Relaxed crystal structures

RaGdMn2O5 (P4/mmm), relaxed in r2SCAN:
{"group": "P4/mmm", "cell": {"a": 3.967, "c": 7.621}, "sites": [["Ra", "1a", 0, 0, 0], ["Gd", "1b", 0, 0, 0.5], ["Mn", "2h", 0.5, 0.5, 0.2676], ["O", "1c", 0.5, 0.5, 0], ["O", "4i", 0, 0.5, 0.3115]]}

MnAg7O2 (R-3m), relaxed in r2SCAN:
{"group": "R-3m", "cell": {"a": 2.917, "c": 62.007}, "sites": [["Mn", "3a", 0, 0, 0], ["O", "6c", 0, 0, 0.3494], ["Ag", "6c", 0, 0, 0.3866], ["Ag", "6c", 0, 0, 0.0905], ["Ag", "6c", 0, 0, 0.2048], ["Ag", "3b", 0, 0, 0.5]]}

Cs15Mn2O3 (P-6), relaxed in r2SCAN:
{"group": "P-6", "cell": {"a": 5.865, "c": 67.294}, "sites": [["Mn", "1c", "1/3", "2/3", 0], ["Mn", "1e", "2/3", "1/3", 0], ["O", "3j", 0.3592, 0, 0], ["Cs", "2g", 0, 0, 0.0298], ["Cs", "2h", "1/3", "2/3", 0.0996], ["Cs", "2g", 0, 0, 0.1661], ["Cs", "2h", "1/3", "2/3", 0.2328], ["Cs", "2g", 0, 0, 0.2996], ["Cs", "2h", "1/3", "2/3", 0.3663], ["Cs", "2g", 0, 0, 0.4332], ["Cs", "1d", "1/3", "2/3", 0.5]]}

MnPb8O (P4/nmm), relaxed in r2SCAN:
{"group": "P4/nmm", "origin": 1, "cell": {"a": 4.118, "c": 32.927}, "sites": [["Mn", "2a", 0, 0, 0], ["O", "2c", 0, 0.5, -0.0026], ["Pb", "2c", 0, 0.5, 0.0942], ["Pb", "2c", 0, 0.5, 0.8594], ["Pb", "2c", 0, 0.5, 0.1969], ["Pb", "2c", 0, 0.5, 0.7506], ["Pb", "2c", 0, 0.5, 0.3086], ["Pb", "2c", 0, 0.5, 0.6387], ["Pb", "2c", 0, 0.5, 0.4184], ["Pb", "2c", 0, 0.5, 0.5279]]}
